Relaxed structures: amorphous Al82La10Y8 oxynitride with 32% N

A learned potential made each cell by melting and quenching, and DFT then relaxed it at 0 K.

A cell of the glass, with its volume free (Al36La4N18O39Y4), relaxed in r2SCAN+rVV10:
101
Lattice="10.7376 0 0 0 10.7376 0 0 0 10.7376" pbc="T T T"
N 4.08 6.446 0.12
O 4.248 3.37 0.249
Al 0.725 5.078 0.249
O 0.301 10.264 0.304
N 6.638 4.77 0.371
Al 8.428 4.493 0.59
O 6.959 7.756 0.559
N 9.759 5.743 0.696
Al 1.132 1.074 0.794
Al 9.157 1.901 0.991
Al 3.654 8.125 1.043
Al 3.605 4.924 1.171
O 6.059 0.801 1.362
O 2.764 1.187 1.532
O 0.107 2.28 1.488
O 1.891 4.746 1.481
O 10.181 8.147 1.713
Al 10.05 9.947 1.788
N 8.713 0.383 2.008
O 8.461 3.382 2.075
O 5.023 8.013 2.245
Al 9.524 6.57 2.32
Al 6.854 7.84 2.27
O 2.499 8.642 2.253
La 6.11 3.217 2.47
Al 7.088 0.186 2.745
O 4.461 4.867 2.717
O 0.519 10.617 2.878
N 7.961 6.706 3.165
Y 2.722 10.651 3.3
La 0.03 3.561 3.514
O 10.647 5.885 3.466
N 6.94 9.232 3.496
Y 1.24 7.622 3.738
Al 5.22 8.613 3.927
O 6.348 1.334 4.028
Al 4.665 5.586 4.358
O 6.488 4.632 4.485
O 3.038 6.571 4.456
Al 10.691 10.367 4.531
Al 8.029 5.535 4.573
O 3.542 1.77 4.682
Al 8.017 8.394 4.748
O 9.728 8.895 4.74
N 4.261 9.848 4.715
O 5.482 7.135 4.871
O 1.516 9.669 4.942
Al 5.01 0.717 5.075
O 1.531 4.134 5.349
O 9.065 4.183 5.275
O 10.327 1.076 5.364
Al 2.981 3.109 5.673
N 4.14 4.569 5.835
O 8.169 6.816 5.825
Al 2.342 5.742 5.894
O 1.246 7.234 6.057
La 6.627 3.142 6.348
Y 3.008 8.826 6.279
O 7.439 9.134 6.456
N 5.574 0.989 6.813
Al 9.728 4.035 6.949
Y 6.207 7.2 6.972
Al 10.177 0.907 7.091
La 10.012 7.91 7.118
Al 6.968 10.583 7.437
O 8.401 0.979 7.533
O 10.43 5.523 7.515
O 10.679 2.576 7.603
N 2.983 2.767 7.555
Al 3.863 4.46 7.659
O 4.647 8.415 7.69
O 3.087 10.498 7.743
O 8.269 3.621 7.825
Al 4.072 1.275 7.892
N 2.785 5.947 7.879
N 0.254 10.276 8.09
O 5.426 4.284 8.378
Al 1.096 5.588 8.523
Al 1.438 2.636 8.623
Al 8.455 2.265 9.029
O 6.723 6.933 9.025
Al 4.553 9.666 8.995
Al 1.902 10.368 9.118
N 6.526 9.901 9.19
O 1.115 4.123 9.516
Al 2.905 7.101 9.504
N 4.517 0.799 9.63
N 9.268 8.474 9.579
Al 9.924 10.192 9.604
O 6.769 2.207 9.675
Al 7.468 8.417 9.735
N 1.818 1.377 9.854
Al 5.792 3.647 9.959
N 1.088 6.736 9.965
N 3.129 8.932 10.012
O 9.023 0.878 10.061
Al 6.202 0.639 10.33
O 9.121 3.224 10.372
Al 5.983 6.374 10.564
Al 3.46 1.729 10.735
Al 10.274 7.427 10.686

A cell of the glass, with its volume free (Al37La5N19O39Y3), relaxed in r2SCAN+rVV10:
103
Lattice="10.8422 0 0 0 10.8422 0 0 0 10.8422" pbc="T T T"
O 4.889 2.499 0.148
Al 1.655 7.898 0.057
Al 8.848 1.077 0.311
N 7.073 0.927 0.593
N 7.352 4.05 0.638
N 10.731 8.165 0.664
N 10.326 4.913 0.826
O 9.516 10.395 0.761
Al 6.673 5.811 0.903
Al 9.706 6.679 0.982
N 3.22 8.256 0.961
Al 6.378 2.537 1.063
O 9.468 2.184 1.512
Y 3.546 3.6 1.604
Al 8.972 3.885 1.604
O 8.006 6.828 1.565
Y 2.991 10.402 1.592
O 5.176 5.842 1.821
Al 10.439 9.395 1.93
Al 3.778 6.984 2.088
Al 0.655 5.257 2.244
O 2.436 5.777 2.364
O 2.871 1.735 2.53
N 1.114 10.002 2.627
La 7.304 0.076 2.767
O 5.931 2.475 2.767
O 6.462 8.716 2.794
La 0.543 1.42 2.929
O 10.42 6.509 3.019
Al 7.917 7.811 3.086
O 9.107 9.134 3.091
O 8.545 4.413 3.245
O 4.736 10.573 3.291
N 1.041 3.926 3.45
O 3.943 4.043 3.769
O 4.011 7.659 3.866
Al 5.195 9.009 3.941
Al 2.468 4.912 4.042
Y 4.313 1.747 4.236
La 6.225 4.582 4.226
Al 9.294 5.721 4.209
O 9.959 2.359 4.572
N 7.777 6.753 4.561
La 1.258 8.703 4.566
O 7.572 0.933 5.021
Al 0.232 3.608 5.044
O 0.923 0.089 5.1
N 2.193 5.961 5.452
Al 3.697 6.975 5.636
Al 8.716 2.1 5.681
O 5.36 2.949 5.719
N 5.907 9.217 5.686
N 10.155 5.077 5.787
O 3.608 0.473 5.995
Al 6.782 7.305 6.043
O 1.491 2.687 6.133
N 5.297 6.168 6.196
Al 7.032 10.598 6.219
Al 1.872 0.853 6.282
O 7.829 3.551 6.356
Al 0.729 6.149 6.565
N 0.181 7.927 6.627
N 3.069 8.456 6.573
Al 4.309 9.792 6.613
O 8.476 9.877 6.869
O 9.616 1.597 7.129
Al 6.327 2.729 7.111
Al 8.803 5.039 7.091
Al 9.383 8.34 7.283
N 8.077 6.93 7.431
O 6.581 0.968 7.509
Al 1.739 3.612 7.636
Al 4.81 5.188 7.674
O 1.563 0.026 7.825
O 3.42 4.037 7.886
Al 1.015 9.1 7.899
Al 9.373 0.078 8.051
N 0.969 5.189 8.188
Al 3.544 8.107 8.367
O 4.731 9.426 8.361
Al 9.962 2.61 8.6
N 5.895 3.807 8.564
O 3.897 6.414 8.72
N 10.198 9.436 8.669
O 0.917 2.468 8.801
N 9.101 4.235 8.802
O 3.672 1.54 8.894
O 2.037 8.466 9.201
Al 2.01 1.035 9.251
Al 2.482 5.472 9.342
Al 7.797 7.251 9.264
Al 4.238 3.148 9.404
O 9.225 1.241 9.465
La 5.688 0.222 9.644
Al 7.355 4.363 9.623
Al 10.598 5.372 9.742
O 9.375 6.728 9.932
O 7.785 8.893 9.883
O 6.713 6.078 9.972
Al 9.555 9.044 10.316
O 3.115 4.182 10.369
O 1.37 6.215 10.462
O 1.911 0.445 10.831

A cell of the glass, with its volume free (Al36La4N18O39Y4), relaxed in r2SCAN+rVV10:
101
Lattice="10.7158 0 0 0 10.7158 0 0 0 10.7158" pbc="T T T"
O 5.935 2.834 0.045
O 1.985 9.022 0.161
N 8.882 9.043 0.393
O 2.829 1.212 0.476
O 2.283 3.976 0.498
O 0.032 1.863 0.677
Al 1.533 7.457 0.724
Al 3.091 10.215 0.74
Al 4.947 5.945 0.939
La 6.807 10.13 0.925
La 8.748 3.36 1.001
N 3.091 6.479 1.279
O 8.279 5.847 1.633
N 5.826 7.401 1.631
Al 5.528 2.893 1.725
O 8.532 1.111 1.922
O 10.511 4.637 1.892
O 0.214 7.411 1.884
Al 9.869 8.868 1.896
Al 2.921 4.727 2.014
N 4.733 4.474 2.164
Al 10.309 1.146 2.362
Al 4.136 7.875 2.441
O 5.075 1.397 2.525
Al 9.847 6.177 2.545
N 3.387 9.651 2.507
N 0.195 10.192 2.478
O 7 3.337 2.654
Al 7.185 6.783 2.705
O 8.659 7.887 3.002
O 6.784 9.712 3.369
Al 1.649 9.842 3.429
Al 3.919 0.488 3.47
Al 0.255 4.104 3.512
O 2.059 4.322 3.466
N 10.559 2.369 3.743
Al 5.816 4.335 3.858
O 2.281 0.772 4.132
La 7.372 1.335 4.066
N 10.169 5.637 4.342
N 6.938 5.825 4.273
N 4.403 7.696 4.275
Al 8.221 8.863 4.459
Al 5.533 9.14 4.48
O 1.391 8.521 4.582
O 8.872 10.475 4.843
O 4.822 10.693 4.948
Al 1.054 1.805 5.008
O 4.455 5.02 4.967
O 6.079 3.044 5.068
Al 2.738 4.742 5.055
Al 8.537 5.396 5.19
Al 5.5 6.52 5.331
Al 0.308 7.136 5.424
Al 2.886 7.872 5.378
O 2.05 6.278 5.471
O 6.73 8.341 5.466
N 9.414 8.079 5.694
O 1.895 3.421 5.982
Al 9.919 9.845 6.167
N 0.246 0.836 6.361
Al 6.804 3.257 6.632
N 8.265 4.362 6.627
Al 4.165 10.38 6.63
O 7.575 1.615 6.778
N 3.317 8.831 6.8
Al 9.333 1.327 7.14
O 5.639 6.44 7.106
O 3.127 0.94 7.195
O 0.679 7.431 7.229
Y 7.776 8.068 7.386
Al 1.727 3.879 7.745
N 8.856 10.234 7.703
Al 1.465 1.002 7.802
N 5.529 10.407 7.863
O 0.144 4.712 8.007
Al 7.204 0.325 8.089
O 5.775 3.329 8.072
Al 9.185 4.033 8.166
Al 4.567 6.153 8.442
O 9.564 2.337 8.53
O 3.053 5.063 8.484
Al 0.001 6.423 8.46
O 9.021 6.751 8.614
Y 2.007 8.539 8.572
N 1.844 2.484 8.876
O 0.926 10.439 8.853
Al 5.11 9.031 9.063
La 4.311 1.596 9.163
O 4.024 7.626 9.202
O 6.689 8.34 9.379
Al 6.391 4.005 9.543
O 8.101 4.401 9.622
O 7.495 0.692 9.797
Y 9.72 0.079 9.918
N 1.053 6.614 9.911
O 5.439 5.47 9.957
Al 2.31 5.376 10.115
O 4.569 10.074 10.437
Y 8.014 7.069 10.469
Al 1.59 2.351 10.684

A cell of the glass, with its volume free (Al36La5N18O39Y3), relaxed in r2SCAN+rVV10:
101
Lattice="10.7986 0 0 0 10.7986 0 0 0 10.7986" pbc="T T T"
O 0.763 7.506 0.07
O 4.07 5.474 0.184
O 2.239 3.266 0.541
Al 10.765 5.904 0.537
O 10.123 4.041 0.631
Al 8.274 9.946 0.612
O 3.033 0.724 0.66
O 9.15 6.477 0.656
Al 2.386 5.014 0.826
O 6.515 5.671 1.387
O 4.933 9.647 1.362
Al 5.882 8.065 1.5
O 0.859 9.898 1.501
Al 10.657 0.588 1.603
Al 2.541 2.026 1.736
N 7.591 8.559 1.793
O 0.985 5.591 1.935
Al 4.825 5.451 1.963
N 8.928 0.164 2.103
O 7.771 3.244 2.128
La 6.258 1.557 2.175
Al 8.753 7.114 2.245
Y 2.952 10.023 2.409
O 3.166 4.942 2.498
N 0.972 1.666 2.605
O 4.785 7.15 2.551
O 3.929 1.997 2.782
Al 7.145 4.742 2.842
La 10.004 3.484 2.961
O 5.523 4.317 3.247
Al 8.49 9.483 3.165
O 2.121 7.723 3.299
N 8.604 5.599 3.369
N 9.727 8.168 3.454
Al 1.89 5.873 3.559
Al 3.874 7.582 4.024
Al 0.606 8.563 4.006
N 4.265 9.385 4.316
Al 0.929 1.123 4.38
Y 3.782 3.662 4.368
O 0.809 4.707 4.452
N 1.416 10.148 4.55
O 7.452 9.545 4.679
N 6.289 1.302 4.766
Al 5.762 10.338 4.893
N 3.416 6.059 4.989
N 10.28 2.099 5.153
O 2.136 2.181 5.156
Y 9.296 6.355 5.232
O 0.402 7.439 5.41
Al 2.937 9.813 5.584
Al 0.629 3.464 5.743
La 8.652 0.847 6.2
Al 6.05 2.489 6.208
O 7.26 6.944 6.18
Al 7.277 8.669 6.293
O 4.357 3.081 6.426
N 7.152 3.969 6.363
O 3.545 0.375 6.567
O 5.882 9.683 6.633
Al 2.878 2.075 6.81
Al 3.499 6.466 6.787
Al 1.181 7.658 6.873
N 2.839 8.419 6.867
O 1.899 3.634 7.01
O 10.204 4.525 6.963
Al 6.609 5.596 7.179
O 8.645 9.18 7.194
Al 5.008 0.083 7.62
Al 8.545 3.902 7.59
O 1.769 6.124 7.619
N 6.015 1.552 7.842
O 10.276 0.225 8.002
N 4.897 5.939 7.993
Al 0.884 4.488 8.16
O 0.239 8.032 8.312
Al 9.83 9.381 8.438
O 7.851 5.329 8.488
O 2.948 1.833 8.649
Al 2.995 9.025 8.598
N 8.55 2.419 8.737
O 0.4 2.928 8.879
La 4.559 3.479 8.951
Al 10.117 1.57 9.093
N 4.286 10.177 9.14
Al 7.017 1.55 9.378
Al 1.402 6.859 9.354
O 3.043 7.532 9.511
O 1.703 9.926 9.547
Al 4.591 6.707 9.697
Al 2.887 0.479 9.767
N 1.163 5.154 9.977
O 9.65 9.497 10.235
N 6.989 0.021 10.442
O 6.156 2.8 10.439
Al 5.49 9.769 10.439
O 5.64 7.895 10.478
Al 0.616 3.207 10.58
La 7.937 4.518 10.66
O 10.746 1.433 10.787
Al 0.552 9.204 10.759

A cell of the glass, with its volume free (Al37La4N19O39Y4), relaxed in r2SCAN+rVV10:
103
Lattice="10.6474 0 0 0 10.6474 0 0 0 10.6474" pbc="T T T"
Al 8.911 10.441 0.057
O 5.142 7.17 0.528
N 10.253 9.285 0.599
O 4.362 10.473 0.579
Al 9.057 7.962 0.687
Al 2.346 3.749 0.777
N 7.468 8.973 0.778
O 8.827 3.574 0.899
N 2.464 5.604 0.864
O 3.717 2.611 0.985
Al 5.458 2.889 1.241
Al 1.139 9.901 1.2
Al 6.758 0.048 1.629
O 0.789 3.409 1.591
Al 6.273 7.866 1.737
O 8.53 0.74 1.815
Al 9.939 2.172 1.791
O 9.457 6.608 1.836
Al 3.917 9.748 2.147
O 0.598 0.778 2.244
O 5.901 1.517 2.193
N 2.332 8.698 2.183
O 5.684 4.154 2.386
Al 2.338 6.718 2.357
Y 8.047 4.772 2.578
N 5.616 9.314 2.674
O 6.551 6.493 2.823
O 3.328 0.39 3.22
Al 0.744 3.955 3.32
Al 1.827 1.271 3.41
Al 5.162 5.528 3.357
N 1.103 5.782 3.448
N 9.677 3.127 3.485
O 3.742 6.523 3.468
Al 10.239 6.799 3.516
Y 4.61 2.197 4.02
N 2.187 2.958 4.026
La 9.512 10.475 4.007
O 8.906 5.866 4.251
Al 6.193 9.261 4.381
O 7.184 0.036 4.535
N 10.609 8.331 4.466
Y 2.15 9.071 4.634
O 1.15 0.349 4.809
O 4.835 4.441 4.797
O 6.546 2.581 5.044
O 7.13 8.035 5.193
Al 9.384 3.229 5.301
La 2.683 5.27 5.355
Al 8.037 6.534 5.587
O 4.867 9.109 5.596
Al 7.331 1.223 5.826
N 3.845 1.298 6.043
O 0.24 4.068 5.971
Al 6.259 4.101 5.966
N 9.174 1.549 6.063
O 6.424 5.899 6.064
Y 1.515 2.105 6.164
O 8.16 4.168 6.224
Al 10.34 8.22 6.326
Al 5.648 7.498 6.444
O 9.218 9.603 6.57
O 3.942 6.932 6.722
Al 4.697 10.499 6.698
N 9.332 6.747 6.943
N 1.429 8.58 6.958
O 2.952 3.539 7.181
Al 10.563 5.328 7.246
N 6.462 0.318 7.308
Al 4.268 2.413 7.415
Al 9.713 0.485 7.489
N 5.841 3.308 7.622
Al 7.705 9.558 7.608
Al 2.55 7.319 7.801
N 1.541 5.793 7.949
Al 1.906 10.019 7.933
N 0.802 0.812 8.01
Al 8.19 3.94 7.97
N 6.76 8.036 7.957
O 3.65 9.921 8.022
Al 8.099 6.828 8.44
O 9.783 4.397 8.521
Al 2.524 4.416 8.632
Al 6.392 1.608 8.723
O 8.061 2.382 8.722
O 7.254 5.275 8.752
O 8.788 10.319 8.85
O 4.51 1.6 9.064
Al 5.764 4.402 9.092
O 4.143 5.022 9.362
O 3.233 7.679 9.393
La 5.252 8.997 9.613
Al 0.817 1.646 9.678
N 1.748 3.227 9.761
O 9.056 6.951 9.888
O 7.049 0.851 10.419
O 6.319 3.323 10.429
Al 3.53 1.19 10.501
Al 8.106 2.375 10.483
La 10.591 5.264 10.534
Al 3.719 6.393 10.479
O 1.901 0.45 10.557
O 9.873 1.535 10.552

A cell of the glass, with its volume free (Al36La5N18O39Y3), relaxed in r2SCAN+rVV10:
101
Lattice="10.6608 0 0 0 10.6608 0 0 0 10.6608" pbc="T T T"
N 3.84 1.815 0.064
O 8.025 0.992 0.151
La 1.126 8.184 0.231
Al 8.103 9.879 0.272
O 3.863 9.772 0.438
O 0.079 6.101 0.541
O 6.869 5.474 0.563
Al 5.159 8.542 0.568
O 9.354 8.871 1.023
O 1.463 0.248 1.056
N 0.001 2.863 1.056
Al 3.437 6.434 1.128
O 6.576 9.503 1.12
Y 8.176 3.058 1.199
O 3.899 4.707 1.304
Y 8.707 6.416 1.267
Al 4.541 2.258 1.71
N 5.008 7.165 1.735
Al 3.179 0.141 1.794
Al 5.625 5.229 1.808
O 5.937 3.374 2.026
Al 0.995 1.719 2.077
O 2.189 6.744 2.331
N 2.745 2.123 2.606
N 5.025 0.815 2.797
Al 9.336 8.986 2.82
Al 6.4 10.229 2.792
N 8.381 4.981 3.047
O 8.243 7.644 3.09
O 8.246 10.428 3.086
O 0.195 0.866 3.434
O 8.434 2.447 3.437
La 2.566 4.365 3.38
N 2.809 9.963 3.512
O 5.45 5.443 3.59
Al 5.18 7.235 3.603
N 0.312 8.698 3.556
Al 2.072 7.885 3.684
Al 9.17 0.972 3.99
Al 3.59 1.293 4.109
Al 9.367 3.873 4.09
N 5.918 8.984 4.057
Y 6.365 3.481 4.315
Al 8.249 6.357 4.272
Al 1.162 10.261 4.414
N 0.476 3.811 4.617
N 3.695 7.612 4.64
Al 4.198 9.398 4.625
O 4.124 2.972 4.714
O 1.428 6.883 5.183
O 2.039 1.222 5.274
Al 10.485 8.041 5.262
Al 7.081 8.572 5.401
N 9.655 6.331 5.45
O 6.957 6.782 5.538
O 8.812 8.911 5.461
Al 0.555 2.213 5.591
N 9.613 1.322 5.719
Al 0.632 5.383 5.669
O 4.259 0.222 5.776
O 8.407 3.885 5.792
O 6.69 1.69 5.906
N 0.788 9.491 6.143
Al 3.088 6.859 6.224
Al 4.048 3.815 6.286
O 5.66 4.434 6.254
Al 8.26 2.235 6.501
N 2.584 4.948 6.545
Al 5.705 0.549 6.794
Al 8.991 5.302 6.797
O 6.572 9.534 6.826
Al 2.804 1.231 6.955
Al 6.113 5.888 7.105
O 4.728 6.973 7.094
O 1.212 2.362 7.299
O 10.607 4.884 7.332
La 9.392 10.11 7.358
O 3.912 2.522 7.452
O 2.591 7.842 7.675
Al 1.725 9.351 7.736
Al 1.415 4.088 7.765
O 7.753 5.62 7.956
O 8.401 1.684 8.151
N 2.739 0.111 8.386
Al 6.395 9.387 8.594
N 5.745 0.46 8.704
Al 4.035 7.219 8.743
O 5.523 5.474 8.88
O 0.418 9.534 9.001
O 7.984 9.291 9.279
Al 7.113 1.569 9.354
O 5.332 8.303 9.44
O 1.402 3.918 9.507
Al 7.18 4.868 9.546
Al 4.095 0.367 9.649
La 4.03 3.88 9.638
La 0.971 1.351 9.745
O 6.631 3.18 9.801
N 2.958 6.84 10.142
O 8.945 4.501 10.247
Al 0.057 4.403 10.659
